Relaxed crystal structures

Y3Se4 (C2/m), relaxed in r2SCAN+rVV10:
{"group": "C2/m", "cell": {"a": 13.941, "b": 8.122, "c": 13.889, "beta": 109}, "sites": [["Y", "2a", 0, 0, 0], ["Y", "2c", 0, 0, 0.5], ["Y", "4e", 0.25, 0.25, 0], ["Y", "4f", 0.25, 0.25, 0.5], ["Y", "4i", 0.2565, 0, 0.2545], ["Y", "8j", 0.0029, 0.2584, 0.2539], ["Se", "4i", 0.1253, 0, 0.3744], ["Se", "4i", 0.1249, 0, 0.8722], ["Se", "4i", 0.3717, 0, 0.625], ["Se", "4i", 0.3783, 0, 0.1219], ["Se", "8j", 0.1241, 0.2476, 0.6254], ["Se", "8j", 0.127, 0.2443, 0.1257]]}

Y3Te4 (C2/m), relaxed in r2SCAN+rVV10:
{"group": "C2/m", "cell": {"a": 14.919, "b": 8.685, "c": 14.877, "beta": 109.1}, "sites": [["Y", "2a", 0, 0, 0], ["Y", "2c", 0, 0, 0.5], ["Y", "4e", 0.25, 0.25, 0], ["Y", "4f", 0.25, 0.25, 0.5], ["Y", "4i", 0.2555, 0, 0.2508], ["Y", "8j", 0.0019, 0.2575, 0.2534], ["Te", "4i", 0.1255, 0, 0.3737], ["Te", "4i", 0.1262, 0, 0.8707], ["Te", "4i", 0.3719, 0, 0.6248], ["Te", "4i", 0.3801, 0, 0.1195], ["Te", "8j", 0.1244, 0.2485, 0.6252], ["Te", "8j", 0.1264, 0.2504, 0.1255]]}

Sc3S4 (C2/m), relaxed in r2SCAN+rVV10:
{"group": "C2/m", "cell": {"a": 12.593, "b": 7.342, "c": 12.558, "beta": 108.94}, "sites": [["Sc", "2a", 0, 0, 0], ["Sc", "2c", 0, 0, 0.5], ["Sc", "4e", 0.25, 0.25, 0], ["Sc", "4f", 0.25, 0.25, 0.5], ["Sc", "4i", 0.2563, 0, 0.255], ["Sc", "8j", 0.0025, 0.2588, 0.2543], ["S", "4i", 0.1253, 0, 0.3748], ["S", "4i", 0.1244, 0, 0.8734], ["S", "4i", 0.372, 0, 0.6255], ["S", "4i", 0.3773, 0, 0.1233], ["S", "8j", 0.1239, 0.2483, 0.6252], ["S", "8j", 0.1269, 0.2417, 0.1256]]}

Y3S4 (C2/m), relaxed in r2SCAN+rVV10:
{"group": "C2/m", "cell": {"a": 13.41, "b": 7.811, "c": 13.355, "beta": 108.97}, "sites": [["Y", "2a", 0, 0, 0], ["Y", "2c", 0, 0, 0.5], ["Y", "4e", 0.25, 0.25, 0], ["Y", "4f", 0.25, 0.25, 0.5], ["Y", "4i", 0.2572, 0, 0.257], ["Y", "8j", 0.0033, 0.2585, 0.254], ["S", "4i", 0.1252, 0, 0.375], ["S", "4i", 0.1238, 0, 0.8738], ["S", "4i", 0.3718, 0, 0.6252], ["S", "4i", 0.3766, 0, 0.124], ["S", "8j", 0.1236, 0.2474, 0.6251], ["S", "8j", 0.1274, 0.239, 0.126]]}

Sc3Se4 (C2/m), relaxed in r2SCAN+rVV10:
{"group": "C2/m", "cell": {"a": 13.158, "b": 7.683, "c": 13.129, "beta": 109}, "sites": [["Sc", "2a", 0, 0, 0], ["Sc", "2c", 0, 0, 0.5], ["Sc", "4e", 0.25, 0.25, 0], ["Sc", "4f", 0.25, 0.25, 0.5], ["Sc", "4i", 0.2559, 0, 0.2522], ["Sc", "8j", 0.0025, 0.2594, 0.2542], ["Se", "4i", 0.1253, 0, 0.3742], ["Se", "4i", 0.125, 0, 0.8723], ["Se", "4i", 0.372, 0, 0.625], ["Se", "4i", 0.3787, 0, 0.1215], ["Se", "8j", 0.1243, 0.2483, 0.6253], ["Se", "8j", 0.1266, 0.2456, 0.1255]]}

Y5S6 (C2/m), relaxed in r2SCAN+rVV10:
{"group": "C2/m", "cell": {"a": 6.734, "b": 11.652, "c": 6.715, "beta": 109.45}, "sites": [["Y", "4g", 0, 0.1664, 0], ["Y", "2c", 0, 0, 0.5], ["Y", "4h", 0, 0.3369, 0.5], ["S", "4i", 0.2503, 0, 0.2453], ["S", "8j", 0.2507, 0.3331, 0.2512]]}

Y4S5 (I4/m), relaxed in r2SCAN+rVV10:
{"group": "I4/m", "cell": {"a": 8.685, "c": 5.482}, "sites": [["Y", "8h", 0.2049, 0.3973, 0], ["S", "2b", 0, 0, 0.5], ["S", "8h", 0.3023, 0.098, 0]]}

Y4S5 (I4/m), relaxed in LDA:
{"group": "I4/m", "cell": {"a": 8.533, "c": 5.392}, "sites": [["Y", "8h", 0.2042, 0.3979, 0], ["S", "2b", 0, 0, 0.5], ["S", "8h", 0.3002, 0.0975, 0]]}
